Relaxed point defects in CaSi2O5 (P-1)

Each is one defect in a periodic cell, named by the atoms that it adds and removes. Nearby atoms may have rearranged, and its site needn't be the most stable one. Unless it was free, the lattice is the bulk crystal's, which may come from another functional.

One interstitial Fe atom (Ca16FeO80Si32, charge +2, atomic moments summing to 3.8 μB), loosely relaxed in r2SCAN:
129
Lattice="-6.0627 -4.6685 7.0277 6.9773 -4.6666 7.0018 -4.7489 9.7587 7.0388" pbc="T T T"
O 0.363 -0.451 1.705
O -1.72 0.945 2.567
O -1.916 3.302 2.93
Si -0.666 -0.235 2.956
O -1.347 -1.706 3.211
Si -3.009 -2.321 3.5
Si 3.477 -2.315 3.509
O 0.099 0.148 4.311
Ca -1.322 2.018 4.747
O -2.507 -2.834 5.216
O 3.992 -2.826 5.204
O -2.055 4.281 5.2
Si -3.876 0.164 5.441
Ca -0.159 -1.84 5.468
O -2.349 0.282 6.169
O -4.433 -1.35 6.282
O 2.084 -1.33 6.305
O -3.815 5.871 6.362
Si -3.479 -2.657 6.517
Si 3.012 -2.663 6.503
O -4.859 0.963 6.546
O 1.684 1.004 6.523
Si -2.941 4.517 6.55
O -4.137 8.205 6.593
O -4.32 -3.974 6.921
O 2.159 -3.981 6.876
Si -6.024 -4.639 7.045
O -3.764 3.209 6.975
O -0.581 1.893 7.107
O -0.127 -3.11 7.432
Si -1.412 0.556 7.478
O -0.495 -0.78 7.67
O -1.906 4.815 7.798
O 3.89 -2.375 7.852
O -2.622 -2.317 7.882
Ca -4.76 -0.398 8.401
Si -1.053 -2.29 8.536
Ca 1.758 -0.311 8.488
Si 5.419 -2.279 8.56
Si -0.4 4.942 8.631
Ca -4.097 6.938 8.57
O 0.793 -5.157 8.687
O 1.472 2.079 8.693
O -2.318 0.727 8.841
O -5.103 2.008 8.768
Ca 2.865 -4.152 9.236
Ca -2.908 3.091 9.178
Ca -3.64 -4.135 9.257
O -1.262 -3.731 9.549
O -7.193 3.501 9.591
O -0.571 3.492 9.617
O 1.433 -2.277 9.695
O -5.099 -2.22 9.75
O -4.295 4.91 9.727
Si -0.224 -4.927 9.95
O -1.27 -1.377 9.937
Si -6.236 2.258 9.918
Si 0.507 2.321 9.982
O -7.213 5.855 9.973
O -0.782 5.851 9.98
O -0.929 -6.379 10.233
O -6.876 0.815 10.3
O -0.149 0.84 10.268
Si -1.713 0.166 10.464
Si 4.486 0.184 10.486
O -3.489 -0.464 10.725
O 2.844 -0.405 10.752
O -2.935 6.822 10.849
Si 2.194 -1.886 11.045
O -3.115 -5.414 11.091
O 3.436 -5.422 11.07
Si -4.31 -1.891 11.089
O -2.349 1.813 11.082
Si -3.571 5.335 11.089
Fe -4.198 1.196 11.224
O 0.558 -4.547 11.296
O -5.416 2.587 11.32
O 1.281 2.696 11.327
O 3.259 -3.056 11.443
O -3.243 -3.05 11.455
O -2.501 4.159 11.495
Ca -0.84 -2.681 11.787
Ca -6.735 4.612 11.834
Ca -0.094 4.621 11.804
O -1.389 -0.298 12.205
O 1.209 -1.651 12.337
O -5.292 -1.543 12.345
O -4.621 5.51 12.33
Ca 0.229 -6.469 12.532
Si -3.423 -4.51 12.475
Ca 0.944 0.734 12.539
Si -9.294 2.699 12.507
Si -2.614 2.795 12.538
Ca -6.24 0.7 12.803
O -1.876 -4.417 13.162
O -3.32 1.204 13.208
O -7.717 2.723 13.204
O -1.108 2.785 13.185
Si -2.371 -0.121 13.509
O -3.66 3.509 13.59
O -3.223 -1.424 13.905
Si -4.937 -2.097 14.039
Si 1.531 -2.144 14.022
Si -4.279 5.087 14.038
O -5.987 4.387 14.138
O -0.157 -2.806 14.173
O 0.567 4.432 14.162
O 0.362 -7.736 14.508
Si -1.023 -4.125 14.527
O 0.958 -0.571 14.511
O -5.486 -0.528 14.556
Si -6.857 3.107 14.577
Si -0.26 3.115 14.562
O -0.079 -5.437 14.741
O 0.641 1.768 14.749
O -5.914 1.788 14.82
O -1.535 0.261 14.868
Si 0.015 0.298 15.575
Ca -3.609 2.233 15.563
O -2.007 -3.94 15.819
O -1.273 3.274 15.827
O -7.845 3.281 15.857
Ca -2.571 -1.583 16.286
O -3.972 0.312 16.802
O -2.428 2.126 17.797
O -2.045 -2.899 18.128
Si -3.136 0.69 18.121
O -2.106 -0.521 18.501
O -4.127 0.937 19.395

One interstitial Fe atom (Ca16FeO80Si32, charge +4, atomic moments summing to 3.8 μB), loosely relaxed in r2SCAN:
129
Lattice="-6.0627 -4.6685 7.0277 6.9773 -4.6666 7.0018 -4.7489 9.7587 7.0388" pbc="T T T"
O 0.349 -0.46 1.628
O -1.685 0.926 2.592
Si -0.595 -0.215 2.937
O -1.846 3.282 2.973
O -1.204 -1.735 3.113
O 0.204 0.144 4.261
Ca -1.375 2.028 4.839
O 3.972 -2.859 5.218
O -1.956 4.356 5.22
O -2.274 -2.777 5.3
Si -4.013 0.135 5.362
Ca -0.049 -1.706 5.518
Si -3.866 -2.712 5.729
O -2.385 0.223 6.162
O -4.502 -1.354 6.253
O -3.862 5.862 6.329
O 2.118 -1.33 6.369
Si 3.064 -2.637 6.546
O -4.852 0.972 6.526
Si -2.913 4.538 6.525
O 1.718 0.994 6.556
O -4.221 8.203 6.59
O -3.797 -3.906 6.86
O 2.189 -3.949 6.945
O -3.748 3.21 6.88
Si 1.075 2.559 7.015
O -0.598 1.819 7.126
Fe -1.984 -3.596 7.171
O -0.218 -3.181 7.51
Si -1.455 0.497 7.514
O -0.407 -0.775 7.817
O 3.955 -2.405 7.888
O -2.044 4.88 7.888
O -2.335 -2.337 8.293
Ca -4.624 -0.339 8.481
Ca 1.855 -0.157 8.507
Ca -4.097 6.873 8.543
Si 5.503 -2.276 8.611
Si -0.49 4.942 8.567
O 0.82 -5.16 8.667
O -5.076 2.027 8.704
O 1.431 2.124 8.715
O -2.392 0.677 8.841
Si -0.608 -2.139 8.989
Ca 2.983 -4.242 9.204
Ca -3.037 3.049 9.233
Ca -3.759 -4.119 9.413
O 1.136 -2.156 9.605
O -7.118 3.478 9.595
O -0.64 3.534 9.599
O -5.085 -2.23 9.742
O -4.504 4.98 9.798
O -0.955 -3.643 9.872
O -0.715 5.907 9.943
Si -6.091 2.238 9.958
Si 0.429 2.358 9.988
O -7.243 5.863 9.984
Si -0.019 -4.952 10.075
O -1.272 -1.247 10.185
O -0.871 -6.321 10.337
O -6.837 0.83 10.275
O -0.276 0.935 10.321
Si -7.517 7.475 10.36
Si -2.574 -6.977 10.534
Si 4.563 0.174 10.515
Si -1.928 0.277 10.584
O 2.86 -0.516 10.683
O -3.573 -0.417 10.83
O -2.93 6.808 10.806
Si 2.072 -1.901 10.987
O 3.574 -5.556 11.057
O -3.112 -5.436 11.138
Si -4.309 -1.841 11.1
O -2.531 1.803 11.073
Si -3.641 5.363 11.086
O 1.02 -4.785 11.295
O 3.113 -3.144 11.271
O -5.302 2.632 11.307
O 1.227 2.776 11.323
O -3.264 -3.061 11.471
O -2.623 4.156 11.477
Ca -6.643 4.452 11.68
Ca -0.298 4.577 11.763
Ca -1.04 -2.504 12.04
O 1.136 -1.69 12.29
O -1.437 -0.172 12.324
O -5.332 -1.65 12.356
Si -2.827 2.675 12.442
O -4.597 5.6 12.417
Si -3.385 -4.495 12.503
Ca -5.685 0.696 12.513
Ca 0.867 0.722 12.485
Si -9.361 2.635 12.488
Ca 0.071 -6.482 12.603
O -1.284 2.754 13.146
O -1.814 -4.475 13.176
O -7.815 2.747 13.191
O -3.403 1.226 13.343
Si -2.444 -0.07 13.59
O -3.74 3.519 13.567
O -3.263 -1.419 13.921
Si 1.554 -2.15 14.017
Si -4.098 5.069 14.022
O -6.098 4.407 14.123
Si 1.937 4.949 14.076
O -0.144 -2.828 14.192
O 0.355 4.381 14.207
O 0.374 -7.829 14.497
O 0.957 -0.577 14.459
O -5.577 -0.533 14.512
Si -6.97 3.043 14.537
Si -0.423 2.986 14.485
Si -0.96 -4.16 14.568
O 0.572 1.736 14.721
O -5.971 1.789 14.722
O -0.018 -5.484 14.769
O -1.56 0.217 14.949
Ca -3.765 2.207 15.484
Si 0.015 0.227 15.564
O -1.973 -3.985 15.826
O -1.331 3.178 15.847
O -7.827 3.332 15.879
Ca -2.532 -1.625 16.263
O -3.877 0.408 16.786
O -2.104 -2.956 18.104
Si -3.226 0.548 18.208
O -2.353 1.992 18.329
O -2.151 -0.608 18.509
O -4.245 0.834 19.447

One interstitial Fe atom (Ca16FeO80Si32, atomic moments summing to 2 μB), loosely relaxed in r2SCAN:
129
Lattice="-6.0627 -4.6685 7.0277 6.9773 -4.6666 7.0018 -4.7489 9.7587 7.0388" pbc="T T T"
O 0.348 -0.464 1.695
O -1.717 0.947 2.562
O -1.891 3.301 2.92
Si -0.677 -0.244 2.95
O -1.362 -1.705 3.222
Si 3.464 -2.323 3.502
O 0.104 0.138 4.296
Ca -1.29 2.031 4.745
O -2.524 -2.826 5.222
O 3.973 -2.828 5.201
O -2.009 4.304 5.193
Si -3.874 0.164 5.437
Ca -0.172 -1.847 5.472
O -2.335 0.278 6.139
O -4.434 -1.339 6.307
O 2.074 -1.326 6.305
O -3.817 5.859 6.35
Si -3.5 -2.659 6.522
Si 3.002 -2.654 6.504
O -4.864 0.968 6.51
O 1.693 0.999 6.534
Si -2.912 4.519 6.536
O -4.182 8.191 6.577
O -4.347 -3.979 6.909
O 2.149 -3.962 6.891
O -3.728 3.2 6.927
Si -6.059 -4.657 7.032
O -0.569 1.876 7.11
O -0.136 -3.115 7.441
Si -1.417 0.549 7.469
O -0.509 -0.796 7.659
O 3.894 -2.371 7.846
O -1.926 4.819 7.82
O -2.629 -2.347 7.88
Si -1.07 -2.296 8.538
Si 5.423 -2.268 8.549
Ca -4.753 -0.286 8.475
Ca 1.737 -0.289 8.505
Ca -4.107 6.918 8.548
O -5.124 2.06 8.648
Si -0.412 4.933 8.618
O 0.785 -5.145 8.71
O 1.5 2.099 8.699
O -2.342 0.702 8.805
Ca 2.864 -4.158 9.224
Ca -2.936 3.03 9.212
Ca -3.67 -4.113 9.275
O -1.278 -3.737 9.556
O -7.054 3.49 9.624
O -0.573 3.478 9.6
O 1.452 -2.276 9.685
O -4.341 4.912 9.728
O -5.042 -2.168 9.756
O -1.296 -1.387 9.934
Si -0.239 -4.929 9.96
Si -6.053 2.225 10.015
Si 0.495 2.296 9.969
O -0.776 5.845 9.977
O -7.223 5.857 9.98
O -0.942 -6.38 10.243
O -6.883 0.822 10.236
O -0.102 0.772 10.185
Si -1.732 0.166 10.489
Si 4.53 0.206 10.471
O 2.885 -0.41 10.732
O -3.454 -0.387 10.801
O -2.951 6.813 10.829
Si 2.223 -1.879 11.03
O -3.134 -5.411 11.088
O 3.411 -5.429 11.067
Si -4.255 -1.81 11.101
O -2.178 1.734 11.074
Si -3.594 5.324 11.085
Fe -4.162 1.491 11.234
O 0.537 -4.55 11.307
O 1.231 2.678 11.336
O 3.279 -3.059 11.422
O -3.234 -3.033 11.462
O -2.511 4.168 11.472
O -5.606 2.656 11.558
Ca -0.835 -2.671 11.784
Ca -6.763 4.598 11.834
Ca -0.162 4.578 11.807
O -1.335 -0.34 12.246
O 1.227 -1.641 12.306
O -4.633 5.524 12.335
O -5.278 -1.574 12.354
Ca 0.237 -6.473 12.53
Si -3.422 -4.498 12.472
Ca 0.911 0.73 12.534
Si -9.305 2.69 12.508
Si -2.741 2.738 12.486
Ca -6.109 0.681 12.733
O -1.876 -4.435 13.151
O -7.772 2.74 13.242
O -1.185 2.829 13.177
O -3.22 1.205 13.374
Si -2.326 -0.141 13.542
O -3.664 3.546 13.629
O -3.211 -1.44 13.907
Si -4.912 -2.091 14.041
Si 1.533 -2.124 13.999
Si -4.291 5.079 14.044
O -0.177 -2.794 14.106
O -6.011 4.395 14.163
O 0.535 4.426 14.172
O 0.352 -7.744 14.501
Si -1.014 -4.112 14.51
O 0.988 -0.544 14.468
Si -0.316 3.1 14.535
O -5.492 -0.537 14.552
Si -6.87 3.098 14.574
O -0.075 -5.432 14.724
O 0.613 1.772 14.743
O -5.929 1.781 14.809
O -1.48 0.144 14.922
Ca -3.614 2.227 15.529
Si 0.062 0.251 15.608
O -2.009 -3.942 15.796
O -1.293 3.262 15.836
O -7.85 3.277 15.868
Ca -2.493 -1.594 16.276
O -3.959 0.295 16.777
Si -0.797 2.758 17.54
O -2.447 2.119 17.82
O -2.049 -2.896 18.127
Si -3.16 0.677 18.11
O -2.127 -0.528 18.498
O -4.164 0.919 19.38

One interstitial Fe atom (Ca16FeO80Si32, charge -2), loosely relaxed in r2SCAN:
129
Lattice="-6.0627 -4.6685 7.0277 6.9773 -4.6666 7.0018 -4.7489 9.7587 7.0388" pbc="T T T"
O 0.472 -0.496 1.737
O -1.591 0.934 2.584
O -1.907 3.267 2.923
Si -0.569 -0.279 2.983
O -1.278 -1.746 3.179
O 0.115 0.117 4.369
Ca -1.48 1.981 4.774
O -2.473 -2.875 5.207
O 3.893 -2.874 5.155
O -1.953 4.324 5.215
Si -4.17 0.085 5.306
Ca -0.22 -1.823 5.543
O -2.523 0.303 6.122
O -4.454 -1.426 6.292
O 2.108 -1.329 6.341
O -3.789 5.852 6.351
Si -3.449 -2.685 6.511
Si 3.021 -2.666 6.549
Si -2.88 4.504 6.54
O -4.924 0.929 6.581
O 1.669 0.99 6.568
O -4.141 8.169 6.588
O -4.227 -4.058 6.897
O 2.195 -4.011 6.877
Si 0.477 -4.64 7.027
Si 1.026 2.545 7.001
O -3.692 3.186 6.976
Si -5.934 -4.668 7.075
O -0.7 1.927 7.098
Si -1.656 0.671 7.436
O -0.105 -3.103 7.459
O 4.255 -2.521 7.57
O -0.664 -0.618 7.624
O -2.558 -2.388 7.856
O -1.996 4.89 7.878
Ca -4.713 -0.319 8.478
Ca 1.619 -0.257 8.535
Ca -4.084 6.89 8.548
Si 5.552 -2.286 8.576
Si -1.073 -1.942 8.624
Si -0.458 4.953 8.57
O -5.135 2.027 8.739
O 1.356 2.099 8.708
O 0.881 -5.161 8.76
O -2.56 0.843 8.795
Ca 3.165 -4.282 9.141
O 2.345 -2.247 9.064
Ca -3.475 -4.094 9.285
Ca -3.09 3.106 9.279
Fe 0.619 -2.844 9.4
O -7.181 3.461 9.604
O -0.67 3.514 9.586
O -4.994 -2.232 9.733
O -4.406 4.961 9.763
O -1.133 -3.845 9.897
O -1.862 -1.245 9.945
O -0.707 5.878 9.946
Si -6.164 2.242 9.987
Si 0.331 2.288 9.971
O -7.151 5.827 9.965
Si 0.019 -4.962 10.181
O -0.409 0.849 10.2
O -6.891 0.816 10.287
O -0.813 -6.392 10.396
Si -2.544 -6.973 10.541
Si 4.458 0.141 10.51
Si -7.713 7.381 10.533
Si -2.086 0.301 10.561
O -2.931 6.825 10.745
Si 1.994 -2.011 10.846
O 2.806 -0.455 10.82
O 3.514 -5.512 11.034
O -3.786 -0.263 10.975
O -3.126 -5.416 11.112
Si -4.308 -1.83 11.118
O -2.536 1.854 11.127
Si -3.606 5.381 11.087
O 1.124 2.643 11.315
O -5.365 2.651 11.321
O 3.128 -3.16 11.368
O 0.998 -4.948 11.507
O -3.258 -3.025 11.518
O -2.567 4.195 11.495
Ca -0.832 -2.493 11.761
Ca -6.677 4.552 11.814
Ca -0.161 4.599 11.79
O -1.477 -0.232 12.247
O -5.381 -1.687 12.348
O -4.619 5.581 12.344
O 1.252 -1.651 12.408
Si -3.412 -4.497 12.5
Ca 0.99 0.624 12.468
Ca -5.623 0.7 12.507
Si -9.265 2.667 12.513
Si -2.751 2.755 12.522
Ca 0.062 -6.597 12.687
O -1.843 -4.458 13.16
O -7.721 2.767 13.207
O -1.194 2.848 13.163
O -3.31 1.258 13.397
Si -2.422 -0.099 13.569
O -3.718 3.548 13.606
O -3.306 -1.398 13.932
Si 1.54 -2.165 14.015
O -0.215 -2.78 14.178
O -5.969 4.412 14.162
O 0.584 4.412 14.213
Si -1.012 -4.128 14.544
O 1.004 -0.575 14.531
O -5.575 -0.539 14.501
Si -6.819 3.104 14.547
Si -0.27 3.066 14.499
O 0.576 -7.761 14.597
O 0.624 1.724 14.676
O -5.902 1.771 14.746
O -0.02 -5.417 14.785
O -1.527 0.172 14.92
Si 0.032 0.235 15.585
Ca -3.619 2.239 15.591
O -2.031 -3.983 15.82
O -1.246 3.171 15.8
O -7.736 3.308 15.877
Ca -2.589 -1.637 16.274
O -3.968 0.277 16.813
O -2.375 2.052 17.783
O -2.091 -2.921 18.124
Si -3.133 0.662 18.127
O -2.117 -0.558 18.498
O -4.118 0.901 19.42

One interstitial Fe atom (Ca16FeO80Si32, charge -4), loosely relaxed in r2SCAN:
129
Lattice="-6.0627 -4.6685 7.0277 6.9773 -4.6666 7.0018 -4.7489 9.7587 7.0388" pbc="T T T"
O 0.278 -0.561 1.651
O -1.737 0.915 2.528
Si -0.696 -0.269 2.934
O -1.681 3.248 2.951
O -1.496 -1.626 3.316
O 0.21 0.144 4.185
Ca -1.401 1.947 4.931
O 3.991 -2.883 5.15
O -2.657 -2.839 5.211
O -1.514 4.509 5.282
Si -3.843 0.184 5.391
Ca -0.553 -1.491 5.66
O -2.282 0.05 5.793
O 2.081 -1.391 6.197
Si -2.893 4.535 6.22
O -3.872 5.862 6.168
O -4.525 -1.363 6.334
Si 3.031 -2.701 6.455
Si -3.57 -2.646 6.549
O 1.692 0.934 6.489
O -4.867 0.969 6.517
O -4.27 8.188 6.506
O -3.732 3.259 6.82
O -4.377 -4.002 6.925
Si 0.404 -4.567 6.996
O 2.119 -3.925 6.955
O -0.521 1.808 7.11
Si 1.07 2.513 7.062
O -0.156 -3.01 7.481
O -2.128 4.979 7.712
O 3.927 -2.347 7.802
O -2.648 -2.342 7.878
O -0.55 -0.714 7.939
Ca 1.863 -0.424 8.328
Si -1.138 0.853 8.331
O -2.75 0.877 8.354
Ca -3.913 6.827 8.373
Si 5.464 -2.302 8.545
Ca -4.678 -0.222 8.491
Si -0.618 4.892 8.489
Si -1.118 -2.247 8.597
O 0.754 -5.082 8.689
O 1.595 1.978 8.671
O -5.114 2.154 8.703
Ca -3.125 3.204 9.052
Ca -3.713 -4.17 9.258
Ca 2.853 -4.095 9.261
O -1.337 -3.774 9.509
O -0.945 3.629 9.52
O 1.647 -2.22 9.647
O -7.161 3.518 9.589
O -4.94 -2.207 9.701
O -4.398 5.021 9.805
O -0.746 5.926 9.84
Si -0.279 -4.921 9.935
Si -6.123 2.324 9.982
O -7.246 5.902 9.987
O -1.348 -1.527 10.104
O -6.632 0.769 10.1
O -0.878 -6.421 10.175
Si 0.897 1.627 10.155
Fe -1.166 1.793 10.246
Si 3.849 -6.966 10.493
O 1.438 0.085 10.489
Si -8.193 0.164 10.6
O -2.924 6.914 10.7
Si -1.816 -0.086 10.819
O 3.126 -5.483 11.001
O -3.5 -0.457 10.967
O -2.996 -5.416 11.063
Si -4.267 -1.908 11.114
Si 2.212 -1.653 11.052
O -2.951 2.199 11.106
Si -3.607 5.496 11.12
O 0.434 -4.543 11.31
O 1.867 2.543 11.278
O 3.153 -3.065 11.403
O 3.486 -0.63 11.383
O -5.55 2.718 11.407
O -3.208 -3.098 11.471
Ca -0.081 4.426 11.481
O -2.463 4.496 11.69
Ca -6.796 4.608 11.823
Ca -0.83 -2.775 11.918
O 1.175 -1.64 12.35
Si -9.523 2.658 12.297
Si -3.41 -4.551 12.446
O -5.288 -1.695 12.351
O -4.663 5.708 12.359
Ca 0.266 -6.498 12.509
O -1.415 -0.519 12.475
Ca -5.422 0.729 12.541
Si -2.772 2.96 12.493
Ca 0.768 0.721 12.645
O -1.222 2.817 13.148
O -1.895 -4.47 13.232
O -7.94 2.91 13.176
O -3.276 1.237 13.426
O -3.783 3.601 13.599
Si -2.444 -0.119 13.679
Si 1.584 -2.119 13.995
O -3.308 -1.43 13.991
Si 2.188 5.057 14.002
O 0.47 4.448 14.1
O -6.049 4.458 14.105
O -0.178 -2.836 14.196
Si -6.94 3.126 14.421
O 0.35 -7.794 14.482
O -5.581 -0.555 14.522
O 0.963 -0.528 14.52
Si -0.361 3.135 14.51
Si -0.989 -4.179 14.575
O -6.007 1.8 14.605
O -0.037 -5.489 14.698
O 0.57 1.807 14.75
O -1.552 0.2 15.003
Ca -3.816 2.262 15.544
Si 0.009 0.297 15.628
O -7.81 3.336 15.801
O -1.345 3.283 15.793
O -1.941 -4.098 15.896
Ca -2.547 -1.663 16.302
O -4.071 0.281 16.753
Si -7.314 2.764 17.487
O -2.53 2.091 17.714
Si -3.217 0.664 18.042
O -1.758 -2.919 18.054
O -2.162 -0.511 18.393
O -4.188 0.912 19.335

One interstitial Fe atom (Ca16FeO80Si32, charge -3, atomic moments summing to 1.1 μB), loosely relaxed in r2SCAN:
129
Lattice="-6.0627 -4.6685 7.0277 6.9773 -4.6666 7.0018 -4.7489 9.7587 7.0388" pbc="T T T"
O 0.278 -0.551 1.654
O -1.738 0.92 2.531
Si -0.695 -0.265 2.936
O -1.695 3.257 2.948
O -1.486 -1.632 3.312
O 0.203 0.145 4.196
Ca -1.401 1.945 4.916
O 3.988 -2.889 5.15
O -2.649 -2.847 5.208
O -1.532 4.499 5.286
Si -3.831 0.169 5.409
Ca -0.541 -1.519 5.645
O -2.273 0.054 5.84
O 2.076 -1.385 6.2
Si -2.889 4.535 6.248
O -3.86 5.866 6.182
O -4.52 -1.365 6.329
Si -3.566 -2.651 6.542
Si 3.025 -2.697 6.453
O 1.684 0.942 6.493
O -4.855 0.965 6.525
O -4.244 8.194 6.516
O -3.717 3.251 6.843
O -4.379 -4 6.925
O 2.126 -3.943 6.922
Si 0.408 -4.572 7.005
O -0.532 1.822 7.117
Si 1.079 2.521 7.05
O -0.152 -3.012 7.486
O -2.122 4.975 7.733
O 3.916 -2.344 7.804
O -2.648 -2.343 7.871
O -0.534 -0.718 7.926
Ca 1.886 -0.425 8.338
Si -1.162 0.813 8.256
O -2.758 0.83 8.436
Ca -3.936 6.847 8.388
Si 5.458 -2.3 8.543
Ca -4.727 -0.253 8.482
Si -0.594 4.923 8.476
Si -1.127 -2.249 8.594
O 0.757 -5.067 8.702
O 1.602 1.999 8.669
O -5.103 2.134 8.699
Ca -3.157 3.235 9.109
Ca -3.711 -4.173 9.249
Ca 2.86 -4.104 9.259
O -1.332 -3.746 9.529
O -0.906 3.629 9.492
O -7.134 3.516 9.608
O -4.981 -2.233 9.69
O 1.651 -2.22 9.662
O -4.459 5.045 9.792
Si -0.281 -4.904 9.948
O -0.743 5.916 9.856
Si -6.098 2.317 9.983
O -7.256 5.896 9.985
O -1.401 -1.475 10.074
O -6.633 0.777 10.135
O -0.887 -6.408 10.168
Si 0.962 1.657 10.17
Fe -1.119 1.892 10.172
Si 3.854 -6.97 10.494
O 1.4 0.109 10.485
Si -8.209 0.166 10.601
Si -1.918 -0.023 10.744
O -2.92 6.874 10.72
O -3.564 -0.448 10.911
O 3.151 -5.481 11.009
O -3.015 -5.421 11.061
Si -4.3 -1.919 11.094
Si 2.233 -1.697 11.072
Si -3.646 5.472 11.114
O -2.798 1.979 11.176
O 0.419 -4.522 11.328
O 1.854 2.56 11.306
O 3.175 -3.08 11.418
O 3.46 -0.621 11.374
O -5.431 2.718 11.372
O -3.226 -3.09 11.459
Ca -0.09 4.468 11.527
O -2.562 4.352 11.586
Ca -6.779 4.603 11.82
Ca -0.853 -2.721 11.901
O -5.298 -1.692 12.346
Si -9.5 2.665 12.311
Si -3.422 -4.546 12.442
O 1.182 -1.645 12.354
O -1.455 -0.379 12.392
O -4.672 5.693 12.368
Ca 0.271 -6.493 12.506
Ca -5.459 0.721 12.538
Si -2.79 2.875 12.534
Ca 0.802 0.71 12.658
O -1.905 -4.45 13.221
O -1.22 2.82 13.152
O -7.907 2.898 13.16
O -3.304 1.262 13.469
O -3.779 3.595 13.616
Si -2.442 -0.092 13.667
Si 1.59 -2.13 13.998
O -3.288 -1.421 13.955
Si 2.196 5.063 14.003
O 0.479 4.439 14.089
O -6.046 4.451 14.124
O -0.178 -2.826 14.188
Si -6.942 3.125 14.433
O 0.341 -7.79 14.476
O -5.569 -0.551 14.511
O 0.981 -0.536 14.525
Si -0.354 3.133 14.515
Si -0.996 -4.169 14.561
O -6.013 1.791 14.622
O -0.047 -5.482 14.693
O 0.58 1.805 14.752
O -1.519 0.181 14.974
Si 0.033 0.296 15.633
Ca -3.826 2.286 15.583
O -7.825 3.32 15.804
O -1.34 3.283 15.795
O -1.938 -4.08 15.891
Ca -2.509 -1.648 16.283
O -4.054 0.279 16.748
Si -7.321 2.761 17.495
O -2.53 2.098 17.722
Si -3.208 0.662 18.043
O -1.775 -2.917 18.054
O -2.152 -0.513 18.394
O -4.184 0.909 19.333

One interstitial Fe atom (Ca16FeO80Si32, charge -1, atomic moments summing to 1.1 μB), loosely relaxed in r2SCAN:
129
Lattice="-6.0627 -4.6685 7.0277 6.9773 -4.6666 7.0018 -4.7489 9.7587 7.0388" pbc="T T T"
O 0.341 -0.471 1.691
O -1.709 0.953 2.564
O -1.871 3.307 2.919
Si -0.678 -0.246 2.951
O -1.369 -1.7 3.232
Si 3.461 -2.327 3.503
O 0.11 0.132 4.293
Ca -1.284 2.041 4.747
O -2.53 -2.824 5.226
O 3.968 -2.83 5.203
O -1.976 4.324 5.191
Si -3.875 0.162 5.432
Ca -0.173 -1.859 5.47
O -2.331 0.28 6.124
O -4.431 -1.336 6.317
O 2.071 -1.329 6.308
O -3.817 5.858 6.337
Si -3.508 -2.66 6.526
Si 3.005 -2.652 6.511
O -4.882 0.964 6.471
O 1.701 0.994 6.542
Si -2.902 4.519 6.524
O -4.208 8.189 6.567
O -4.357 -3.983 6.908
O 2.148 -3.95 6.909
O -3.726 3.198 6.874
Si 6.967 -4.659 7.001
O -0.561 1.862 7.108
O -0.137 -3.117 7.446
Si -1.416 0.54 7.459
O -0.51 -0.807 7.645
O 3.904 -2.366 7.846
O -1.943 4.825 7.824
O -2.63 -2.365 7.881
Si -1.075 -2.299 8.537
Si 5.434 -2.258 8.547
Ca 1.74 -0.278 8.512
Ca -4.744 -0.21 8.535
Ca -4.095 6.906 8.534
O -5.164 2.073 8.551
Si -0.436 4.92 8.616
O 0.787 -5.138 8.728
O 1.505 2.103 8.705
O -2.346 0.676 8.785
Ca 2.871 -4.159 9.219
Ca -3.029 2.956 9.239
Ca -3.677 -4.114 9.277
O -1.284 -3.741 9.559
O -6.969 3.497 9.64
O -0.593 3.471 9.595
O 1.477 -2.269 9.667
O -4.355 4.928 9.732
O -5.041 -2.167 9.758
O -1.296 -1.39 9.928
Si -0.245 -4.931 9.967
Si 0.479 2.294 9.962
O -0.778 5.843 9.979
O -7.232 5.86 9.979
Si -5.917 2.217 10.052
O -6.86 0.837 10.204
O -0.104 0.763 10.165
O -0.942 -6.383 10.254
Si -1.756 0.168 10.483
O 2.912 -0.405 10.73
O -3.447 -0.401 10.812
O -2.958 6.821 10.826
Si 2.243 -1.871 11.016
O -3.138 -5.416 11.091
O 3.401 -5.432 11.064
Si -4.248 -1.811 11.102
O -2.17 1.724 11.061
Si -3.596 5.326 11.086
O 0.527 -4.544 11.313
Fe -4.166 1.561 11.294
O 1.21 2.676 11.332
O 3.29 -3.06 11.407
O -3.234 -3.045 11.462
O -2.495 4.204 11.49
O -5.684 2.66 11.672
Ca -0.846 -2.668 11.776
Ca -6.766 4.588 11.829
Ca -0.178 4.566 11.804
O -1.334 -0.348 12.249
O 1.22 -1.637 12.27
O -4.629 5.524 12.344
O -5.268 -1.591 12.36
Ca 0.246 -6.466 12.536
Si -3.421 -4.503 12.475
Ca 0.896 0.735 12.524
Si -9.307 2.69 12.51
Si -2.785 2.752 12.474
Ca -6.037 0.673 12.725
O -1.876 -4.455 13.148
O -1.206 2.819 13.178
O -7.807 2.763 13.277
O -3.226 1.182 13.389
Si -2.319 -0.147 13.549
O -3.644 3.562 13.67
O -3.205 -1.45 13.916
Si -4.905 -2.093 14.047
Si 1.518 -2.115 13.958
O -0.206 -2.782 14.058
Si -4.292 5.078 14.057
O -6.008 4.397 14.183
O 0.517 4.428 14.172
O 0.983 -0.528 14.428
O 0.351 -7.746 14.499
Si -1.009 -4.106 14.502
Si -0.331 3.093 14.529
O -5.499 -0.547 14.561
Si -6.87 3.096 14.577
O -0.068 -5.427 14.716
O 0.615 1.779 14.749
O -5.938 1.774 14.813
O -1.466 0.126 14.931
Ca -3.618 2.217 15.524
Si 0.082 0.234 15.616
O -2.004 -3.939 15.788
O -1.299 3.261 15.839
O -7.845 3.28 15.878
Ca -2.457 -1.599 16.279
O -3.947 0.287 16.772
Si -1.491 -4.443 17.496
Si -0.802 2.753 17.54
O -2.455 2.121 17.828
O -2.035 -2.888 18.127
Si -3.164 0.675 18.11
O -2.13 -0.525 18.503
O -4.175 0.919 19.376
